Relaxed surfaces of KLiO (I4/mmm)

Miller indices refer to the conventional cell with roughly a = 9.1 Å, c = 5.3 Å. A slab's termination, or an adsorbate's site, needn't be the most stable one. Unless it was free, the lattice is the bulk crystal's, which may come from another functional.

A (110) slab (8 K, 8 Li and 8 O atoms), relaxed in r2SCAN+rVV10:
24
Lattice="5.3022 0 0 2.6511 6.6306 0 0 0 26.5158" pbc="T T F"
K 5.302 2.284 7.747
K 2.651 4.346 7.747
Li 2.651 0 7.912
O 2.651 1.771 8.173
O 5.302 4.86 8.173
Li 2.651 1.796 9.947
Li 5.302 4.835 9.947
O 2.651 1.763 11.723
O 5.302 4.868 11.723
Li 2.651 0 11.884
K 5.302 2.178 12.09
K 2.651 4.453 12.09
K 2.651 2.178 14.426
K 5.302 4.453 14.426
Li 0 0 14.632
O 5.302 1.763 14.793
O 2.651 4.868 14.793
Li 5.302 1.796 16.569
Li 2.651 4.835 16.569
O 5.302 1.771 18.342
O 2.651 4.86 18.342
Li 0 0 18.604
K 2.651 2.284 18.768
K 5.302 4.346 18.768

A (001) slab (16 K, 16 Li and 16 O atoms), relaxed in r2SCAN+rVV10:
48
Lattice="9.3771 0 0 0 9.3771 0 0 0 23.5133" pbc="T T F"
Li 3.371 3.371 7.682
Li 6.006 3.371 7.682
Li 3.371 6.006 7.682
Li 6.006 6.006 7.682
K 3.154 0 7.81
K 6.223 0 7.81
K 0 3.154 7.81
K 0 6.223 7.81
O 4.689 2.157 7.877
O 2.157 4.689 7.877
O 7.22 4.689 7.877
O 4.689 7.22 7.877
O 2.504 0 10.361
O 6.873 0 10.361
Li 1.336 1.336 10.368
Li 8.041 1.336 10.368
O 0 2.504 10.361
O 0 6.873 10.361
Li 1.336 8.041 10.368
Li 8.041 8.041 10.368
K 4.689 1.676 10.459
K 1.676 4.689 10.459
K 7.701 4.689 10.459
K 4.689 7.701 10.459
K 3.012 0 13.054
K 6.365 0 13.054
K 0 3.012 13.054
Li 3.352 3.352 13.145
Li 6.025 3.352 13.145
Li 3.352 6.025 13.145
Li 6.025 6.025 13.145
K 0 6.365 13.054
O 4.689 2.185 13.152
O 2.185 4.689 13.152
O 7.192 4.689 13.152
O 4.689 7.192 13.152
O 2.532 0 15.636
O 6.845 0 15.636
O 0 2.532 15.636
O 0 6.845 15.636
K 4.689 1.535 15.703
K 1.535 4.689 15.703
K 7.842 4.689 15.703
K 4.689 7.842 15.703
Li 1.318 1.318 15.831
Li 8.06 1.318 15.831
Li 1.318 8.06 15.831
Li 8.06 8.06 15.831

A (101) slab (12 K, 12 Li and 12 O atoms), relaxed in r2SCAN+rVV10:
36
Lattice="7.1409 0 0 0.9842 7.0728 0 0 0 29.4063" pbc="T T F"
K 4.232 3.688 8.388
K 2.03 1.768 9.392
Li 7.509 4.597 9.456
O 5.849 5.093 9.492
Li 5.589 6.807 9.458
O 4.554 1.438 10.03
O 2.05 4.316 10.027
Li 6.231 1.106 10.622
Li 1.945 6.022 10.623
O 0.72 0.63 11.228
K 4.414 3.846 11.307
K 3.246 0.643 12.38
K 1.083 3.127 12.382
O 3.474 3.024 13.674
K 0.11 0.096 13.791
Li 5.126 2.691 14.208
Li 3.371 4.707 14.207
O 6.818 2.613 14.703
O 3.527 6.392 14.703
Li 6.974 4.298 15.199
Li 5.218 6.314 15.198
K 2.11 1.836 15.615
O 6.871 5.981 15.732
K 6.114 1.289 17.026
K 2.121 5.878 17.024
K 5.931 5.159 18.1
O 1.5 1.302 18.178
Li 3.13 0.827 18.784
Li 1.259 2.983 18.784
O 4.807 0.494 19.377
O 1.154 4.69 19.379
Li 4.756 2.198 19.948
O 4.496 3.912 19.914
K 0.19 0.165 20.015
Li 2.836 4.408 19.95
K 6.113 5.317 21.018
